Relaxed structures: amorphous La50Pb19Hf17Bi14 oxide

A learned potential made each cell by melting and quenching, and DFT then relaxed it at 0 K.

A cell of the glass, with its volume free (Bi6Hf7La20O61Pb8), relaxed in r2SCAN+rVV10:
102
Lattice="12.044 0 0 0 12.044 0 0 0 12.044" pbc="T T T"
O 10.651 4.865 0.06
O 8.4 2.594 0.253
O 6.445 11.718 0.303
O 2.236 10.543 0.453
La 1.758 8.2 0.806
La 5.287 1.429 1.209
O 9.313 8.216 1.528
O 11.086 2.474 1.678
La 7.976 10.322 1.711
O 8.999 0.237 1.773
Pb 7.703 6.724 2.099
O 0.091 10.09 2.19
O 0.539 6.789 2.294
La 11.427 4.758 2.362
O 4.195 0.011 2.647
La 11.148 0.197 2.641
Pb 8.522 2.324 2.664
O 9.203 5.336 2.904
O 2.926 8.419 3.066
La 2.308 10.815 3.078
O 6.454 1.609 3.195
O 1.232 0.931 3.436
O 1.33 4.013 3.471
La 11.136 8.511 3.504
Pb 2.792 2.447 3.653
O 6.735 10.154 3.68
O 4.55 5.944 4.081
La 2.17 6.151 4.136
O 9.625 10.329 4.079
Bi 4.945 8.049 4.221
La 5.569 0.057 4.595
O 8.997 7.659 4.594
O 10.459 0.948 4.695
O 11.159 4.951 4.83
Hf 9.255 5.725 4.94
O 0.407 10.276 5.089
O 0.756 7.658 5.242
Hf 8.028 9.527 5.227
O 3.14 10.945 5.286
La 11.816 2.693 5.437
O 7.493 5.097 5.415
Pb 5.425 4.369 5.5
O 2.266 2.332 5.889
O 6.468 8.396 5.901
O 3.632 8.206 5.976
Bi 10.767 11.296 6.006
Hf 1.895 9.214 6.122
O 7.112 11.065 6.249
O 2.247 5.163 6.372
Hf 2.445 0.385 6.78
O 0.313 0.572 6.816
O 9.794 5.933 6.941
O 9.188 9.141 6.907
O 4.479 0.565 6.961
O 9.828 2.784 6.992
O 5.33 5.805 7.076
La 0.146 6.239 7.112
Pb 7.947 1.499 7.265
La 5.191 10.143 7.442
La 7.363 6.799 7.519
O 0.132 3.583 7.693
Hf 2.192 3.598 7.706
O 2.384 10.55 7.712
O 1.454 8.077 7.762
Hf 9.834 4.309 8.288
La 3.716 6.664 8.298
O 2.269 1.596 8.428
O 9.329 0.247 8.523
O 7.975 4.795 8.611
O 5.527 8.253 8.708
O 3.879 3.792 8.843
Bi 8.768 9.94 8.829
O 1.733 5.272 8.943
La 11.576 1.367 8.986
La 4.685 1.518 9.224
O 6.979 1.983 9.35
O 11.013 5.73 9.398
O 10.844 9.943 9.423
O 5.582 11.303 9.413
O 8.302 7.79 9.629
La 1.331 9.408 9.62
O 9.726 3.083 9.887
O 5.417 5.806 10.208
O 0.863 11.734 10.245
La 7.269 4.113 10.682
Bi 0.531 5.136 10.731
O 2.688 7.929 10.687
La 8.153 0.572 10.804
O 0.31 3.002 10.807
Pb 6.293 7.726 10.836
Pb 3.815 4.554 11.006
O 10.527 0.832 11.211
O 3.737 0.651 11.316
La 9.811 7.165 11.345
Pb 4.746 10.545 11.325
O 8.847 10.267 11.387
O 5.299 3.041 11.498
O 11.894 8.439 11.483
Bi 10.965 10.559 11.542
Hf 10.447 2.807 11.832
Bi 1.752 0.486 11.948
O 7.834 6.061 12.001

A cell of the glass, with its volume free (Bi5Hf7La21O61Pb8), relaxed in r2SCAN+rVV10:
102
Lattice="12.0686 0 0 0 12.0686 0 0 0 12.0686" pbc="T T T"
Pb 0.718 0.301 0.053
O 9.28 0.961 0.082
O 7.946 3.567 0.147
O 5.094 9.525 0.228
O 2.202 2.162 0.359
O 7.997 8.883 0.361
O 10.504 7.085 0.51
Bi 10.012 3.107 0.779
O 0.974 5.201 0.855
O 3.687 7.127 0.938
O 10.136 10.625 1.2
O 7.574 6.226 1.31
La 3.077 9.494 1.366
La 6.085 4.176 1.596
O 11.612 1.549 1.712
Hf 8.833 7.624 1.697
O 1.026 8.021 1.731
La 3.954 1.205 1.83
La 6.686 10.466 1.816
O 1.396 11.12 1.755
Hf 11.878 6.422 2.006
Hf 9.883 0.352 2.07
La 1.154 3.399 2.216
O 10.889 4.46 2.413
O 8.999 2.303 2.492
O 4.619 11.215 2.453
O 3.331 3.947 2.568
Pb 11.964 9.794 2.803
O 8.163 11.84 2.991
O 7.824 8.729 3.147
O 5.587 2.321 3.195
La 3.373 6.392 3.176
O 10.294 7.202 3.151
O 5.578 5.524 3.639
O 4.152 8.726 3.57
O 0.91 5.893 3.675
O 10.806 11.926 3.832
O 2.735 1.08 3.947
Pb 10.379 3.213 4.289
La 7.335 1.522 4.401
Pb 6.063 8.393 4.676
O 1.554 10.37 4.656
La 3.961 11.101 4.705
La 3.771 3.135 4.827
La 9.007 10.298 4.764
O 6.345 10.58 4.849
La 0.642 0.677 4.892
O 1.165 3.215 5.143
O 8.252 3.539 5.325
O 3.042 5.379 5.293
Bi 10.262 6.952 5.517
O 10.979 4.926 5.649
Hf 1.104 5.193 5.608
La 6.653 5.389 5.654
O 10.945 9.473 5.791
O 5.55 1.079 5.943
O 8.653 0.203 6.061
Bi 0.805 9.519 6.441
O 0.149 6.998 6.601
O 5.252 3.967 6.71
O 8.096 9.543 6.845
O 8.754 6.063 6.934
O 4.194 10.756 6.982
O 0.668 11.653 7.019
O 3.01 1.811 7.109
La 6.533 11.149 7.335
O 10.866 1.898 7.377
La 9.267 3.709 7.562
O 6.092 6.73 7.556
Bi 5.018 2.101 7.725
O 1.351 4.92 7.654
Bi 9.901 0.044 7.77
La 0.985 2.748 8.179
Pb 4.203 8.295 8.338
La 8.03 7.84 8.389
La 2.613 11.569 8.45
Hf 11.971 6.13 8.557
O 8.139 0.665 8.793
O 11.074 4.411 8.907
O 10.478 7.436 9.146
La 5.549 5.058 9.23
O 7.677 3.757 9.275
O 6.063 9.635 9.265
O 4.725 0.495 9.578
O 1.825 1.271 9.753
O 3.558 3.563 9.837
O 3.341 9.926 9.879
O 4.271 6.87 10.022
O 0.974 6.675 10.118
O 7.248 6.536 10.161
Hf 4.994 10.785 10.73
Hf 3.514 1.823 10.844
Pb 8.871 5.237 10.804
La 7.291 1.715 10.86
Pb 11.637 8.239 10.987
Pb 8.987 10.66 11.287
La 2.811 5.592 11.43
O 6.834 11.52 11.618
O 5.188 5.077 11.793
O 3.575 11.899 11.845
La 5.876 7.354 11.876
O 5.19 2.185 12.022

A cell of the glass, with its volume free (Bi6Hf7La20O60Pb7), relaxed in r2SCAN+rVV10:
100
Lattice="11.8931 0 0 0 11.8931 0 0 0 11.8931" pbc="T T T"
O 6.887 10.631 0.155
O 3.722 0.844 0.52
O 8.792 8.302 0.505
O 0.214 7.851 0.619
Pb 2.264 6.452 0.662
O 5.749 7.06 0.796
La 10.298 6.553 1.113
O 9.675 2.282 1.159
O 3.529 4.481 1.316
O 0.783 4.921 1.283
O 9.364 11.167 1.28
La 7.482 0.723 1.447
O 1.031 2.062 1.546
O 1.431 11.153 1.455
Pb 8.476 3.922 1.978
La 6.769 8.8 1.99
La 11.054 0.667 2.075
Pb 5.544 5.384 2.126
Hf 1.97 3.572 2.372
La 0.775 9.098 2.488
O 2.444 7.592 2.578
La 3.529 0.025 2.808
O 10.137 4.9 2.967
O 5.835 0.528 3.106
O 10.791 7.813 3.2
O 4.864 9.692 3.168
O 3.39 2.43 3.263
O 7.745 7.112 3.33
O 7.683 2.564 3.41
O 8.197 9.803 3.802
O 0.954 3.947 4.049
O 4.923 6.244 4.041
O 1.453 0.36 4.237
La 5.472 2.679 4.236
O 10.398 1.494 4.298
Hf 9.205 8.122 4.285
La 3.791 8.23 4.521
Bi 11.036 5.391 4.749
O 1.551 9.373 4.855
La 6.479 10.911 4.997
Bi 10.321 11.175 5.04
O 3.856 11.465 5.323
La 0.306 2.217 5.471
La 6.72 6.284 5.64
O 9.194 6.584 5.617
Pb 2.938 4.641 5.773
O 5.909 8.611 5.753
Hf 1.837 11.116 5.779
O 6.154 1.268 5.896
La 8.463 2.312 5.935
O 6.722 4.023 5.854
O 10.216 9.122 5.902
O 8.642 11.8 6.039
O 10.403 3.829 6.105
O 11.866 11.866 6.424
O 3.869 2.651 6.48
Pb 0.215 8.088 6.659
Hf 4.516 0.733 6.993
O 1.261 3.934 7.111
O 4.524 5.824 7.115
O 3.312 9.091 7.309
O 5.831 11.074 7.469
O 2.591 0.084 7.558
Bi 8.618 8.398 7.891
Bi 5.367 8.983 7.905
La 5.689 3.77 8.041
O 0.704 9.631 8.123
O 7.332 6.659 8.243
O 7.734 2.539 8.277
La 11.106 4.94 8.366
O 10.359 7.425 8.449
La 2.066 2.391 8.738
O 4.8 1.524 8.876
O 0.94 6.336 8.857
Hf 2.465 10.248 8.907
La 3.186 6.348 8.95
O 11.634 2.92 9.311
O 3.607 4.106 9.404
Bi 10.853 0.114 9.692
O 7.877 9.324 9.733
O 4.439 10.359 9.675
La 6.433 11.824 9.807
O 5.005 7.435 10.06
O 1.697 11.708 10.071
La 0.009 8.087 10.164
O 2.351 8.635 10.174
O 6.336 4.525 10.337
O 8.793 0.179 10.375
Pb 8.239 2.963 10.373
Bi 6.916 6.613 10.502
O 10.683 10.065 10.563
O 10.667 5.464 10.898
O 2.045 2.541 11.041
O 6.556 1.806 11.436
La 4.408 2.989 11.391
O 11.567 0.871 11.534
Pb 4.201 9.033 11.504
Hf 8.846 10.08 11.483
La 11.584 3.373 11.614
Hf 1.796 0.65 11.873

A cell of the glass, with its volume free (Bi6Hf7La20O61Pb8), relaxed in r2SCAN+rVV10:
102
Lattice="11.9291 0 0 0 11.9291 0 0 0 11.9291" pbc="T T T"
O 4.901 10.381 0.024
Pb 3.01 3.287 0.335
O 2.712 7.705 0.644
O 11.158 11.084 0.61
O 10.266 5.084 0.849
O 11.129 2.037 0.972
Bi 0.208 9.199 1.049
O 7.624 6.37 1.113
La 7.164 10.161 1.069
O 5.991 3.855 1.296
O 0.824 4.282 1.361
Hf 9.87 0.5 1.636
O 10.366 8.022 1.695
O 6.139 0.408 1.774
Bi 8.414 4.238 1.797
La 3.886 11.725 1.755
O 1.891 1.243 2.04
O 8.548 1.989 2.141
O 2.073 10.207 2.341
La 11.694 6.061 2.52
O 4.878 9.448 2.658
O 8.685 11.208 2.765
Bi 6.601 6.985 2.867
Pb 2.965 8.146 2.912
O 7.655 8.752 2.986
La 0.364 2.626 3.122
Pb 4.692 3.398 3.113
O 11.186 0.432 3.276
O 0.242 8.423 3.516
O 10.551 4.323 3.593
La 7.135 1.059 3.784
La 9.699 9.423 3.942
Pb 1.228 11.466 3.977
O 4.524 0.141 4.226
O 4.274 5.33 4.227
O 6.465 3.17 4.424
O 7.779 6.082 4.401
Bi 5.208 10.074 4.639
O 0.769 5.894 4.696
O 2.081 3.029 4.859
O 3.473 9.155 5.31
La 9.757 5.174 5.525
Bi 0.635 8.057 5.518
Bi 2.566 4.951 5.572
O 11.724 10.204 5.565
O 10.494 7.527 5.714
La 6.094 5.113 5.962
O 8.591 9.828 5.977
O 7.583 0.571 6.11
La 3.489 1.388 6.101
Pb 9.468 1.857 6.4
O 4.571 3.433 6.695
O 1.481 0.744 6.912
O 8.042 4.348 6.933
Hf 7.026 10.701 7.016
O 6.083 8.903 7.185
Hf 0.255 11.142 7.292
O 5.212 11.817 7.29
O 10.904 4.131 7.471
O 10.766 0.618 7.602
O 4.346 5.994 7.62
La 3.742 8.351 7.601
Pb 9.469 8.515 7.552
La 6.352 1.992 7.942
O 1.756 9.819 7.866
O 1.838 4.461 8.249
Pb 0.097 5.839 8.33
O 8.569 1.888 8.495
O 11.045 9.792 8.469
O 3.401 2.141 8.628
La 0.659 2.368 8.578
Hf 3.91 4.206 8.635
O 7.946 10.592 8.706
La 8.959 4.133 9.219
O 5.882 3.902 9.274
O 4.538 9.541 9.416
O 0.512 11.686 9.544
La 6.79 8.485 9.595
La 9.669 0.061 9.733
Hf 0.917 9.542 9.721
La 4.08 11.908 9.692
O 2.381 7.992 9.761
O 7.879 6.339 9.939
O 6.096 0.905 9.955
O 10.704 2.379 10.185
O 11 5.18 10.213
O 3.691 4.944 10.552
O 1.225 2.895 10.934
O 11.668 8.389 10.912
Pb 1.846 6.233 11.094
La 6.082 5.334 11.249
O 5.316 7.557 11.188
Hf 3.804 8.868 11.234
O 2.127 10.305 11.183
O 8.193 9.036 11.283
La 9.544 7.129 11.548
O 8.188 3.731 11.559
O 3.49 1.104 11.677
Hf 11.373 3.665 11.684
La 1.03 0.586 11.816
O 8.619 0.183 11.912
La 6.828 1.774 11.925

A cell of the glass, with its volume free (Bi5Hf7La21O61Pb8), relaxed in r2SCAN+rVV10:
102
Lattice="12.0993 0 0 0 12.0993 0 0 0 12.0993" pbc="T T T"
Pb 2.782 6.691 0.576
O 5.308 2.699 0.664
Pb 7.296 4.41 0.699
O 2.352 2.637 0.778
Pb 10.502 7.042 0.855
O 3.097 11.851 0.898
O 9.623 9.696 1.117
O 8.748 2.593 1.295
Bi 0.647 3.796 1.412
Bi 9.896 0.916 1.925
Bi 7.75 9.896 2.011
O 7.709 11.984 1.973
Bi 1.254 12.061 2.087
Pb 4.323 10.654 2.202
O 11.498 2.461 2.518
La 3.942 2.577 2.827
O 2.141 10.292 2.914
O 9.706 6.012 3.008
O 4.903 0.477 3.209
O 6.88 3.192 3.491
O 2.285 1.016 3.647
La 9.219 3.875 3.571
O 1.895 3.76 3.793
Pb 0.59 6.603 3.833
O 9.416 1.215 4.012
O 8.322 9.885 4.04
O 12.057 11.522 3.982
O 11.418 8.494 4.051
La 7.006 0.847 4.339
O 4.804 5.371 4.382
Hf 0.964 9.739 4.531
La 9.133 7.543 4.637
O 2.1 8.048 4.621
La 0.378 1.911 4.767
Pb 4.758 7.596 4.773
O 4.527 2.715 5.112
Hf 6.196 4.067 5.201
O 7.847 5.354 5.25
O 5.684 10.99 5.289
La 10.127 11.017 5.268
O 10.789 3.593 5.374
La 3.755 0.204 5.507
La 2.96 4.61 5.677
O 6.862 8.105 5.777
O 0.934 6.04 6.009
O 2.239 10.505 5.952
O 7.291 2.54 6.118
Hf 7.032 10.026 6.341
O 8.097 11.959 6.329
O 11.86 9.664 6.405
O 11.189 0.608 6.532
O 1.951 1.464 6.614
La 9.517 2.201 6.827
O 3.926 6.899 6.783
O 9.804 6.967 6.757
O 8.961 9.664 7.008
La 11.193 5.17 7.123
O 5.644 4.591 7.172
La 1.976 7.999 7.154
Pb 7.587 6.234 7.367
La 0.803 11.406 7.69
O 4.699 1.056 7.757
O 2.557 4.331 8.032
O 8.785 4.385 8.104
O 6.303 10.294 8.241
La 10.528 8.657 8.382
Bi 2.846 2.057 8.488
La 6.62 2.792 8.501
O 11.54 3.527 8.798
La 8.576 11.584 8.804
La 4.286 5.648 8.903
O 3.271 10.892 8.89
O 0.885 9.268 8.958
O 9.348 1.721 9.059
O 11.81 6.548 9.068
O 2.365 6.876 9.34
O 10.801 11.048 9.342
Hf 5.025 11.727 9.27
O 6.754 0.745 9.612
O 1.229 0.759 9.564
O 4.787 3.465 9.723
La 1.038 4.712 9.987
Pb 6.576 8.942 10.217
O 8.671 9.565 10.167
La 9.578 4.126 10.27
La 11.289 1.259 10.389
Hf 0.907 7.891 10.416
O 4.004 0.966 10.587
O 7.512 3.269 10.89
O 11.156 8.564 10.966
O 5.72 10.776 11.032
La 2.251 11.077 10.982
O 3.235 4.842 11.281
O 9.208 0.045 11.441
Hf 10.324 10.369 11.396
Hf 3.901 2.839 11.457
O 11.771 3.318 11.619
O 2.305 8.689 11.632
O 0.751 6.296 11.849
O 12.005 11.418 11.829
La 7.062 1.026 11.902
O 9.104 5.705 11.871

A cell of the glass, with its volume free (Bi6Hf7La20O60Pb7), relaxed in r2SCAN+rVV10:
100
Lattice="12.0495 0 0 0 12.0495 0 0 0 12.0495" pbc="T T T"
La 7.204 2.296 0.135
O 6.323 0.068 0.284
Bi 3.452 9.137 0.717
Pb 7.078 9.84 0.727
La 10.542 11.154 0.712
O 9.532 1.394 0.772
O 10.147 6.674 0.757
O 3.428 0.447 0.872
Bi 1.648 1.502 1.115
La 11.986 7.739 1.635
O 5.172 2.491 1.714
O 4.829 10.403 1.777
O 8.574 10.814 1.94
Hf 5.193 0.479 2.025
O 0.499 12.03 1.968
O 7.775 3.608 2.101
O 1.559 5.863 2.057
O 10.621 3.735 2.174
O 4.036 7.746 2.437
La 9.037 5.677 2.515
O 10.991 9.606 2.604
O 1.909 2.521 2.932
O 7.913 7.782 2.946
O 7.016 0.866 2.989
Bi 5.857 4.108 2.979
La 9.309 1.844 3.158
La 0.339 4.15 3.538
Hf 2.755 6.663 3.481
O 11.022 6.336 3.652
O 1.32 8.227 3.719
O 4.626 0.21 3.938
La 4.116 9.834 4.018
La 8.831 9.866 3.98
La 0.222 10.839 3.993
O 3.758 4.983 4.287
O 7.589 5.25 4.402
O 10.323 12.005 4.433
Bi 6.6 7.379 4.585
O 6.183 9.628 4.576
O 5.686 2.878 4.774
Pb 3.402 2.703 4.914
Hf 6.449 0.813 4.951
O 10.93 2.931 4.979
O 1.497 5.891 5.121
Hf 11.998 7.278 5.056
O 3.642 7.616 5.184
O 2.219 10.764 5.27
O 8.128 1.99 5.384
O 11.021 9.034 5.474
O 7.805 11.484 5.564
O 8.025 8.297 5.899
La 7.523 4.019 6.315
Hf 3.573 5.792 6.292
La 9.733 0.634 6.53
O 5.327 0.343 6.617
Bi 2.145 8.909 6.579
O 5.518 5.808 6.804
O 11.476 6.63 6.855
Pb 11.618 3.453 6.971
O 3.281 3.937 6.98
O 4.093 9.7 7.069
La 6.506 10.142 7.06
La 3.092 12.025 7.118
O 11.93 1.216 7.44
La 9.803 8.18 7.373
O 9.497 3.25 7.828
O 8.455 6.065 7.758
O 2.757 6.932 7.802
O 8.948 10.674 7.999
O 1.805 10.291 8.188
Hf 6.563 6.299 8.522
O 6.208 8.237 8.518
O 6.87 4.171 8.647
La 0.647 6.179 8.988
O 3.001 1.257 9.099
La 4.204 3.584 9.178
O 11.389 8.249 9.208
Hf 8.912 4.561 9.28
La 4.05 8.367 9.383
O 6.278 11.107 9.394
Pb 0.687 1.624 9.56
O 10.575 5.548 9.783
Bi 8.279 11.597 9.771
O 4.962 5.945 9.873
O 2.122 4.481 10.057
La 0.808 9.849 10.223
O 7.76 6.34 10.311
La 4.543 0.162 10.658
O 5.382 2.338 10.665
O 1.904 7.438 10.768
O 3.289 10.162 10.775
O 12 11.921 10.779
La 9.768 7.707 10.866
O 8.774 3.57 11.011
O 8.847 10.054 11.042
O 4.892 8.084 11.659
Pb 2.806 5.662 11.767
Pb 6.098 6.197 11.82
O 11.458 9.103 11.928
Pb 10.717 3.12 12.035
